Relaxed structures from a DFT study of Ru(EtCp)2 adsorbed on Si0.5Ge0.5(100), with OH on each dimer's Si and H on its Ge, on alternate sides of the row

They can include metastable forms and reference structures, such as a clean host or a free molecule. Learned potentials proposed many of the starting structures, and made any amorphous part.

A slab (C14Ge28H42O4RuSi28), relaxed in r2SCAN+rVV10 with the first 32 atoms held:
117
Lattice="11.0667 0 0 0 11.0667 0 0 0 35" pbc="T T F"
H 3.598 0.842 5.015
H 9.121 0.841 5.006
H 4.704 1.916 5.021
H 10.257 1.954 5.036
H 0.807 3.582 5.037
H 6.372 3.599 5.017
H 1.93 4.685 5.029
H 7.483 4.721 5.046
H 9.133 6.326 5.044
H 3.584 6.371 5
H 4.724 7.489 5.036
H 10.237 7.505 5.044
H 0.831 9.102 5.049
H 6.342 9.119 5.042
H 1.928 10.234 5.017
H 7.467 10.225 5.018
Ge 2.767 0 5.959
Ge 8.3 0 5.959
Si 0 2.767 5.959
Ge 5.533 2.767 5.959
Ge 2.767 5.533 5.959
Si 8.3 5.533 5.959
Si 0 8.3 5.959
Si 5.533 8.3 5.959
Si 1.383 1.383 7.343
Ge 6.917 1.383 7.343
Si 4.15 4.15 7.343
Ge 9.683 4.15 7.343
Si 1.383 6.917 7.343
Si 6.917 6.917 7.343
Ge 4.15 9.683 7.343
Ge 9.683 9.683 7.343
Si 2.724 2.812 8.672
Si 0.048 5.518 8.703
Ge 5.537 5.528 8.724
Ge 2.757 8.273 8.743
Si 8.257 8.304 8.686
Si 5.547 11.05 8.714
Ge 0 0.041 8.761
Ge 8.33 2.741 8.789
Ge 4.121 1.397 9.983
Ge 9.658 6.901 9.989
Si 1.375 4.141 10.129
Si 6.934 4.16 10.073
Si 1.398 9.695 10.059
Si 9.717 1.399 10.223
Ge 4.167 6.913 10.224
Ge 6.9 9.663 10.162
Si 2.778 11.059 11.344
Ge 5.529 2.78 11.39
Si 8.278 5.546 11.37
Ge 11.05 8.32 11.371
Si 0.041 2.779 11.556
Ge 2.734 5.495 11.63
Si 5.541 8.298 11.639
Ge 8.332 11.058 11.618
Si 1.457 1.305 12.787
Ge 9.653 4.239 12.845
Si 4.092 9.777 12.823
Ge 6.837 1.423 12.939
Si 6.979 6.832 12.865
Ge 1.287 6.99 12.945
Si 9.756 9.609 12.901
Ge 4.227 4.091 12.992
Si 0.469 10.635 14.033
Si 4.996 0.448 14.128
Ge 3.25 2.163 14.144
Ge 7.817 3.298 14.146
Ge 8.798 7.781 14.125
Ge 2.247 8.926 14.091
Si 6.107 5.043 14.168
Si 10.53 6.032 14.166
H 2.571 6.15 15.548
H 2.628 8.618 15.546
O 11.041 0.042 15.55
H 2.804 2.462 15.591
H 8.223 2.955 15.588
H 8.374 8.17 15.556
O 5.312 0.034 15.707
O 10.838 5.457 15.678
O 5.897 5.38 15.767
H 6.185 10.744 15.888
H 0.511 0.716 15.98
H 5.025 5.635 16.096
H 0.262 6.008 16.315
C 2.826 6.011 16.589
H 11.031 8.674 16.667
H 4.286 7.673 16.984
H 2.122 10.294 17.077
H 1.614 4.221 17.167
C 2.325 4.983 17.449
C 3.744 6.813 17.352
C 0.216 8.38 17.676
H 9.921 6.642 18.072
H 0.218 0.518 18.186
Ru 1.779 6.949 18.249
C 1.953 10.272 18.156
H 1.776 1.369 18.285
C 10.691 7.313 18.423
C 1.178 9.042 18.504
C 1.228 0.478 18.602
H 2.941 10.234 18.62
C 2.93 5.151 18.727
C 3.818 6.273 18.677
H 5.636 8.43 18.816
H 2.757 4.534 19.596
H 1.132 0.513 19.689
H 5.637 6.097 19.729
C 0.217 7.31 19.722
C 5.112 8.181 19.74
C 4.728 6.709 19.782
C 1.168 8.375 19.772
H 4.224 8.812 19.802
H 11.049 6.626 20.523
H 5.771 8.432 20.572
H 1.781 8.636 20.622
H 4.255 6.469 20.739

A slab (C14Ge28H42O4RuSi28), relaxed in r2SCAN+rVV10 with the first 32 atoms held:
117
Lattice="11.0667 0 0 0 11.0667 0 0 0 35" pbc="T T F"
H 3.598 0.842 5.015
H 9.121 0.841 5.006
H 4.704 1.916 5.021
H 10.257 1.954 5.036
H 0.807 3.582 5.037
H 6.372 3.599 5.017
H 1.93 4.685 5.029
H 7.483 4.721 5.046
H 9.133 6.326 5.044
H 3.584 6.371 5
H 4.724 7.489 5.036
H 10.237 7.505 5.044
H 0.831 9.102 5.049
H 6.342 9.119 5.042
H 1.928 10.234 5.017
H 7.467 10.225 5.018
Ge 2.767 0 5.959
Ge 8.3 0 5.959
Si 0 2.767 5.959
Ge 5.533 2.767 5.959
Ge 2.767 5.533 5.959
Si 8.3 5.533 5.959
Si 0 8.3 5.959
Si 5.533 8.3 5.959
Si 1.383 1.383 7.343
Ge 6.917 1.383 7.343
Si 4.15 4.15 7.343
Ge 9.683 4.15 7.343
Si 1.383 6.917 7.343
Si 6.917 6.917 7.343
Ge 4.15 9.683 7.343
Ge 9.683 9.683 7.343
Si 2.723 2.81 8.675
Si 0.049 5.518 8.701
Ge 5.535 5.53 8.723
Ge 2.753 8.275 8.741
Si 8.257 8.306 8.688
Si 5.546 11.052 8.713
Ge 0.001 0.041 8.764
Ge 8.332 2.738 8.785
Ge 4.116 1.39 9.989
Ge 9.669 6.909 9.987
Si 1.365 4.135 10.131
Si 6.937 4.159 10.064
Si 1.398 9.693 10.063
Si 9.717 1.399 10.224
Ge 4.157 6.914 10.219
Ge 6.903 9.673 10.164
Ge 5.533 2.777 11.38
Si 8.29 5.543 11.35
Ge 11.053 8.323 11.386
Si 2.774 11.051 11.358
Si 0.034 2.773 11.569
Ge 2.72 5.493 11.621
Si 5.532 8.306 11.624
Ge 8.34 11.064 11.628
Si 1.448 1.289 12.8
Si 6.987 6.849 12.811
Si 4.085 9.76 12.839
Ge 6.837 1.433 12.94
Ge 9.65 4.251 12.854
Si 9.759 9.615 12.921
Ge 4.219 4.087 12.963
Ge 1.286 6.979 12.96
Si 5.009 0.429 14.118
Ge 3.261 2.156 14.122
Ge 7.782 3.337 14.141
Si 6.065 5.118 14.114
Ge 8.764 7.794 14.117
Ge 2.255 8.895 14.126
Si 0.484 10.612 14.073
Si 10.498 6.071 14.173
H 8.327 8.154 15.543
O 0.021 0.008 15.602
H 2.829 2.469 15.571
H 8.212 2.973 15.577
H 2.945 5.145 15.615
O 5.741 5.758 15.595
H 2.646 8.57 15.579
O 5.354 10.953 15.651
O 10.737 5.67 15.756
H 0.642 0.574 16.07
H 0.568 5.663 16.111
H 5.954 0.421 16.179
H 5.282 5.216 16.265
H 5.858 2.869 16.47
C 2.788 5.277 16.677
H 7.515 4.852 17.131
H 1.311 3.663 17.188
H 4.087 7.035 17.162
C 5.561 2.969 17.506
C 1.924 4.492 17.509
C 3.398 6.276 17.502
H 3.976 1.403 17.735
C 4.57 2.189 18.177
Ru 3.958 4.281 18.224
C 7.31 4.796 18.201
H 6.34 6.723 18.256
C 6.134 3.899 18.438
H 8.071 6.778 18.606
H 8.188 4.316 18.652
C 2.004 5.017 18.836
C 2.918 6.12 18.838
C 7.156 6.205 18.761
C 4.514 2.639 19.53
C 5.468 3.691 19.686
H 1.47 4.636 19.692
H 6.942 6.192 19.832
H 4.281 7.369 19.865
H 2.615 7.902 19.933
C 3.255 7.013 19.99
H 3.863 2.253 20.299
H 5.675 4.225 20.602
H 3.688 5.452 21.425
C 3.086 6.36 21.356
H 2.046 6.086 21.54
H 3.393 7.04 22.151

A slab (C14Ge28H42O4RuSi28), relaxed in r2SCAN+rVV10 with the first 32 atoms held:
117
Lattice="11.0667 0 0 0 11.0667 0 0 0 35" pbc="T T F"
H 3.598 0.842 5.015
H 9.121 0.841 5.006
H 4.704 1.916 5.021
H 10.257 1.954 5.036
H 0.807 3.582 5.037
H 6.372 3.599 5.017
H 1.93 4.685 5.029
H 7.483 4.721 5.046
H 9.133 6.326 5.044
H 3.584 6.371 5
H 4.724 7.489 5.036
H 10.237 7.505 5.044
H 0.831 9.102 5.049
H 6.342 9.119 5.042
H 1.928 10.234 5.017
H 7.467 10.225 5.018
Ge 2.767 0 5.959
Ge 8.3 0 5.959
Si 0 2.767 5.959
Ge 5.533 2.767 5.959
Ge 2.767 5.533 5.959
Si 8.3 5.533 5.959
Si 0 8.3 5.959
Si 5.533 8.3 5.959
Si 1.383 1.383 7.343
Ge 6.917 1.383 7.343
Si 4.15 4.15 7.343
Ge 9.683 4.15 7.343
Si 1.383 6.917 7.343
Si 6.917 6.917 7.343
Ge 4.15 9.683 7.343
Ge 9.683 9.683 7.343
Si 2.724 2.808 8.675
Si 0.05 5.516 8.701
Ge 5.535 5.53 8.721
Ge 2.754 8.275 8.742
Si 8.257 8.306 8.688
Si 5.546 11.052 8.715
Ge 0.002 0.039 8.763
Ge 8.333 2.737 8.785
Ge 4.115 1.388 9.991
Ge 9.669 6.908 9.984
Si 1.368 4.133 10.131
Si 6.934 4.157 10.06
Si 1.4 9.694 10.064
Si 9.716 1.394 10.224
Ge 4.162 6.916 10.219
Ge 6.904 9.672 10.166
Si 8.284 5.546 11.344
Ge 5.533 2.777 11.378
Ge 11.053 8.323 11.382
Si 2.77 11.054 11.364
Si 0.039 2.764 11.565
Ge 2.73 5.492 11.617
Si 5.536 8.308 11.631
Ge 8.341 11.059 11.632
Si 1.448 1.29 12.817
Ge 9.641 4.24 12.831
Si 6.997 6.851 12.82
Si 4.084 9.764 12.845
Ge 6.827 1.425 12.938
Ge 1.29 6.976 12.948
Si 9.77 9.614 12.924
Ge 4.223 4.086 12.963
Si 4.995 0.436 14.132
Ge 3.252 2.174 14.136
Ge 7.782 3.33 14.13
Si 6.065 5.12 14.116
Si 10.515 6.033 14.147
Ge 8.791 7.781 14.121
Ge 2.265 8.878 14.136
Si 0.509 10.593 14.092
H 2.817 2.524 15.57
H 8.232 2.953 15.558
O 5.739 5.755 15.6
H 8.354 8.138 15.55
H 2.654 8.543 15.586
O 10.812 5.477 15.678
O 5.352 10.937 15.65
O 0.203 10.992 15.678
H 10.591 0.59 15.824
H 2.928 5.328 15.771
H 0.46 5.88 16.183
H 5.686 0.505 16.293
H 5.76 2.87 16.326
H 5.28 5.211 16.268
C 2.835 5.398 16.847
H 7.528 4.753 17.041
H 1.306 3.831 17.327
C 5.522 2.909 17.381
H 4.254 7.05 17.368
H 3.851 1.422 17.591
C 1.973 4.607 17.67
C 3.543 6.306 17.698
C 4.521 2.135 18.049
C 7.39 4.604 18.112
C 6.189 3.741 18.345
Ru 4.031 4.244 18.266
H 6.509 6.551 18.409
H 8.273 4.051 18.457
H 8.262 6.513 18.635
C 7.337 5.96 18.805
C 2.152 5.034 19.022
C 3.126 6.086 19.047
C 4.558 2.488 19.431
C 5.574 3.476 19.61
H 1.646 4.622 19.881
H 7.197 5.86 19.884
H 4.607 7.189 20.078
H 3.922 2.083 20.204
C 3.571 6.878 20.236
H 2.98 7.802 20.275
H 5.852 3.933 20.547
H 3.987 5.196 21.531
C 3.44 6.14 21.561
H 2.397 5.914 21.79
H 3.835 6.741 22.382

A slab (C14Ge28H42O4RuSi28), relaxed in r2SCAN+rVV10 with the first 32 atoms held:
117
Lattice="11.0667 0 0 0 11.0667 0 0 0 35" pbc="T T F"
H 3.598 0.842 5.015
H 9.121 0.841 5.006
H 4.704 1.916 5.021
H 10.257 1.954 5.036
H 0.807 3.582 5.037
H 6.372 3.599 5.017
H 1.93 4.685 5.029
H 7.483 4.721 5.046
H 9.133 6.326 5.044
H 3.584 6.371 5
H 4.724 7.489 5.036
H 10.237 7.505 5.044
H 0.831 9.102 5.049
H 6.342 9.119 5.042
H 1.928 10.234 5.017
H 7.467 10.225 5.018
Ge 2.767 0 5.959
Ge 8.3 0 5.959
Si 0 2.767 5.959
Ge 5.533 2.767 5.959
Ge 2.767 5.533 5.959
Si 8.3 5.533 5.959
Si 0 8.3 5.959
Si 5.533 8.3 5.959
Si 1.383 1.383 7.343
Ge 6.917 1.383 7.343
Si 4.15 4.15 7.343
Ge 9.683 4.15 7.343
Si 1.383 6.917 7.343
Si 6.917 6.917 7.343
Ge 4.15 9.683 7.343
Ge 9.683 9.683 7.343
Si 2.723 2.809 8.674
Si 0.046 5.518 8.705
Ge 5.539 5.527 8.721
Ge 2.755 8.274 8.741
Si 8.257 8.306 8.688
Si 5.547 11.05 8.715
Ge 11.064 0.043 8.759
Ge 8.333 2.739 8.787
Ge 4.117 1.39 9.987
Ge 9.661 6.907 9.994
Si 1.364 4.13 10.13
Si 6.938 4.159 10.068
Si 1.393 9.696 10.053
Si 9.715 1.395 10.227
Ge 4.167 6.913 10.215
Ge 6.907 9.671 10.167
Si 2.763 11.055 11.348
Ge 5.537 2.773 11.379
Si 8.28 5.546 11.367
Ge 11.053 8.329 11.378
Si 0.035 2.764 11.57
Ge 2.731 5.488 11.606
Si 5.54 8.303 11.628
Ge 8.339 11.062 11.639
Si 1.45 1.286 12.81
Si 6.986 6.851 12.849
Si 4.078 9.762 12.813
Ge 6.827 1.427 12.949
Ge 9.637 4.231 12.851
Ge 1.297 6.977 12.927
Si 9.774 9.618 12.929
Ge 4.22 4.084 12.953
Si 4.991 0.415 14.116
Ge 3.251 2.17 14.126
Si 6.055 5.102 14.129
Si 10.537 6.03 14.137
Ge 8.806 7.776 14.125
Ge 2.269 8.879 14.112
Si 0.513 10.604 14.091
Ge 7.771 3.333 14.151
H 2.792 2.542 15.548
O 0.221 0.054 15.638
H 8.183 2.995 15.594
O 5.707 5.669 15.649
H 8.392 8.139 15.562
H 2.674 8.541 15.56
O 5.33 10.847 15.599
H 8.096 0.265 15.747
O 10.891 5.496 15.67
H 10.475 10.84 16.074
H 0.373 6.077 16.203
H 5.778 0.336 16.265
H 5.246 2.679 16.347
H 5.324 5.046 16.275
C 8.222 0.202 16.819
H 3.535 0.748 17.057
H 9.719 1.816 17.254
C 5.497 2.636 17.4
H 6.862 9.583 17.384
C 9.082 1.024 17.617
H 7.134 4.16 17.607
C 7.56 10.347 17.692
C 3.675 0.893 18.129
C 6.485 3.429 18.065
Ru 7.028 1.331 18.259
C 4.859 1.781 18.361
H 4.6 10.03 18.409
H 2.783 1.425 18.481
H 2.847 10.031 18.646
C 3.762 10.601 18.813
C 8.947 0.599 18.975
C 8.004 10.588 19.03
C 6.469 3.062 19.444
C 5.479 2.049 19.623
H 9.463 1.031 19.818
H 3.906 10.698 19.892
H 6.578 9.453 20.103
H 7.101 3.476 20.215
C 7.609 9.794 20.235
H 8.225 8.887 20.269
H 5.22 1.576 20.558
H 7.171 0.406 21.527
C 7.748 10.546 21.551
H 8.789 10.807 21.753
H 7.394 9.94 22.385

The free adsorbate (C14H18Ru), relaxed in r2SCAN+rVV10:
33
C14H18Ru
Ru -0.56 -0.919 -0.302
C 1.391 -1.066 -1.254
C 1.465 -1.662 0.047
C 2.392 -1.289 1.161
C 2.75 0.19 1.208
C 0.545 -2.76 0.059
C -0.089 -2.84 -1.218
C 0.434 -1.789 -2.031
H 1.96 -0.214 -1.592
H 1.937 -1.592 2.108
H 3.311 -1.88 1.061
H 3.26 0.506 0.296
H 3.412 0.404 2.048
H 1.85 0.798 1.313
H 0.369 -3.418 0.897
H -0.831 -3.564 -1.517
H 0.158 -1.58 -3.053
C -1.177 0.522 1.209
C -1.192 1.154 -0.078
C -0.445 2.387 -0.471
C -1.231 3.66 -0.146
C -2.148 0.452 -0.88
C -2.708 -0.607 -0.102
C -2.104 -0.564 1.193
H -0.569 0.825 2.049
H 0.519 2.408 0.044
H -0.227 2.349 -1.542
H -1.438 3.723 0.924
H -2.189 3.668 -0.669
H -0.674 4.551 -0.438
H -2.398 0.688 -1.904
H -3.454 -1.313 -0.431
H -2.318 -1.231 2.014
